Relaxed surfaces of Sb2TeSe2 (R-3m)

Miller indices refer to the conventional cell with roughly a = 4.2 Å, c = 30.7 Å. A slab's termination, or an adsorbate's site, needn't be the most stable one. Unless it was free, the lattice is the bulk crystal's, which may come from another functional.

A (0001) slab (2 Sb, 2 Se and 1 Te atoms), relaxed in r2SCAN+rVV10:
5
Lattice="4.1166 0 0 -2.0583 3.565 0 0 0 21.3932" pbc="T T F"
Se 0 0 7.144
Sb 2.058 1.188 8.64
Te 0 2.377 10.697
Sb 0 0 12.753
Se 2.058 1.188 14.249

A (0001) slab with H added as an adsorbate (1 H, 6 Sb, 6 Se and 3 Te atoms, net moment 1 μB), relaxed in r2SCAN+rVV10 with the first 9 atoms held:
16
Lattice="0 7.1301 0 -6.1748 3.565 0 0 0 21.3932" pbc="T T F"
Se 0 0 5.894
Se -2.058 3.565 5.894
Se -4.117 7.13 5.894
Sb -2.058 1.188 7.39
Sb -4.117 4.753 7.39
Sb 0 4.753 7.39
Te -4.117 2.377 9.447
Te 0 2.377 9.447
Te -2.058 5.942 9.447
Sb -2.06 3.567 11.445
Sb -4.116 7.127 11.445
Sb -0.004 7.127 12.627
Se -0.006 4.344 13.113
Se -3.764 4.957 13.116
Se -2.416 8.518 13.113
H -0.002 7.129 14.341

A (0001) slab with H added as an adsorbate (1 H, 6 Sb, 6 Se and 3 Te atoms, net moment 1 μB), relaxed in r2SCAN+rVV10 with the first 9 atoms held:
16
Lattice="0 7.1301 0 -6.1748 3.565 0 0 0 21.3932" pbc="T T F"
Se 0 0 5.894
Se -2.058 3.565 5.894
Se -4.117 7.13 5.894
Sb -2.058 1.188 7.39
Sb -4.117 4.753 7.39
Sb 0 4.753 7.39
Te -4.117 2.377 9.447
Te 0 2.377 9.447
Te -2.058 5.942 9.447
Sb -1.973 3.578 11.493
Sb -0.009 7.119 11.505
Sb -4.058 7.19 11.508
Se -2.024 1.231 12.97
Se -6.121 8.323 12.969
Se -3.703 4.999 13.368
H -2.543 5.671 14.008

A (0001) slab with H added as an adsorbate (1 H, 6 Sb, 6 Se and 3 Te atoms, net moment 1 μB), relaxed in r2SCAN+rVV10 with the first 9 atoms held:
16
Lattice="0 7.1301 0 -6.1748 3.565 0 0 0 21.3932" pbc="T T F"
Se 0 0 5.894
Se -2.058 3.565 5.894
Se -4.117 7.13 5.894
Sb -2.058 1.188 7.39
Sb -4.117 4.753 7.39
Sb 0 4.753 7.39
Te -4.117 2.377 9.447
Te 0 2.377 9.447
Te -2.058 5.942 9.447
H -4.116 7.965 10.598
Sb -2.08 3.495 11.488
Sb -6.156 10.624 11.484
Sb -4.121 6.933 12.121
Se -0.058 4.724 13.073
Se -2.002 8.283 13.072
Se -4.115 4.181 13.217

A (0001) slab (6 Sb, 6 Se and 3 Te atoms), relaxed in r2SCAN+rVV10 with the first 9 atoms held:
15
Lattice="0 7.1301 0 -6.1748 3.565 0 0 0 21.3932" pbc="T T F"
Se 0 0 5.894
Se -2.058 3.565 5.894
Se -4.117 7.13 5.894
Sb -2.058 1.188 7.39
Sb -4.117 4.753 7.39
Sb 0 4.753 7.39
Te -4.117 2.377 9.447
Te 0 2.377 9.447
Te -2.058 5.942 9.447
Sb 0 0.001 11.524
Sb -2.055 3.563 11.493
Sb -4.118 7.128 11.527
Se -4.118 4.754 13.004
Se -6.174 8.321 13.004
Se -2.061 8.316 13.004
